Relaxed surfaces of HfTi2N3 (C2/m)

Miller indices refer to the conventional cell with roughly a = 13.4 Å, b = 3.1 Å, c = 6.1 Å, beta = 103.5°. A slab's termination, or an adsorbate's site, needn't be the most stable one. Unless it was free, the lattice is the bulk crystal's, which may come from another functional.

A (11-2) slab (10 Hf, 30 N and 20 Ti atoms), relaxed in r2SCAN:
60
Lattice="6.8888 0 0 2.772 8.2484 0 0 0 23.8361" pbc="T T F"
N 4.841 0.673 7.515
N 7.579 2.069 7.541
N 3.429 3.484 7.506
N 6.227 4.864 7.513
N 8.969 6.22 7.514
Hf 2.708 1.338 7.619
Hf 5.56 2.772 7.588
N 4.815 7.547 7.551
Ti 1.437 4.272 7.715
Ti 4.082 5.601 7.719
Ti 6.969 6.866 7.724
Ti 9.61 8.169 7.755
Ti 4.889 0.682 9.749
N 2.75 1.362 9.723
N 5.532 2.744 9.708
Hf 6.249 4.842 9.738
N 4.131 5.554 9.74
Ti 8.981 6.246 9.7
N 6.889 6.939 9.722
Ti 4.755 7.635 9.748
N 6.878 0.026 9.775
Ti 7.561 2.045 9.794
Hf 3.408 3.444 9.765
N 8.276 4.151 9.772
Ti 6.895 0.073 11.874
N 4.806 0.77 11.88
Ti 2.672 1.447 11.902
N 7.574 2.098 11.918
Ti 5.586 2.749 11.934
N 6.214 4.813 11.945
Hf 4.089 5.524 11.941
N 8.96 6.222 11.918
Hf 6.941 6.92 11.896
N 4.817 7.631 11.891
N 3.453 3.426 11.956
Ti 8.252 4.123 11.962
Ti 7.586 2.151 14.043
N 6.871 0.045 14.064
Hf 4.85 0.752 14.071
N 2.727 1.452 14.128
N 5.508 2.834 14.113
Ti 3.37 3.514 14.087
N 8.269 4.17 14.061
Ti 6.276 4.809 14.088
N 4.142 5.506 14.114
Ti 8.938 6.198 14.136
N 6.899 6.891 14.097
Hf 4.781 7.602 14.098
Ti 8.309 4.276 16.081
Ti 4.062 5.579 16.112
Ti 6.949 6.844 16.117
Ti 9.593 8.173 16.121
Hf 2.699 1.424 16.248
Hf 5.551 2.858 16.217
N 4.83 0.712 16.33
N 7.568 2.127 16.295
N 3.418 3.523 16.321
N 6.216 4.897 16.285
N 8.95 6.225 16.322
N 4.804 7.58 16.323

A (100) slab (4 Hf, 12 N and 8 Ti atoms), relaxed in r2SCAN:
24
Lattice="3.0839 0 0 0 6.1382 0 0 0 25.8999" pbc="T T F"
N 0 0.006 7.487
N 0 3.003 7.492
Hf 1.542 4.575 7.596
Ti 1.542 1.503 7.722
N 1.542 4.576 9.646
Ti 0 0.062 9.703
N 1.542 1.507 9.699
Ti 0 2.95 9.713
Ti 1.542 1.481 11.756
Hf 1.542 4.603 11.813
N 0 0.008 11.88
N 0 3.009 11.86
N 1.542 1.446 14.02
N 1.542 4.583 14.04
Hf 0 2.988 14.086
Ti 0 6.111 14.144
Ti 1.542 1.391 16.197
Ti 1.542 4.642 16.186
N 0 6.085 16.201
N 0 3.015 16.254
Ti 0 6.088 18.178
Hf 0 3.017 18.304
N 1.542 1.448 18.413
N 1.542 4.589 18.408
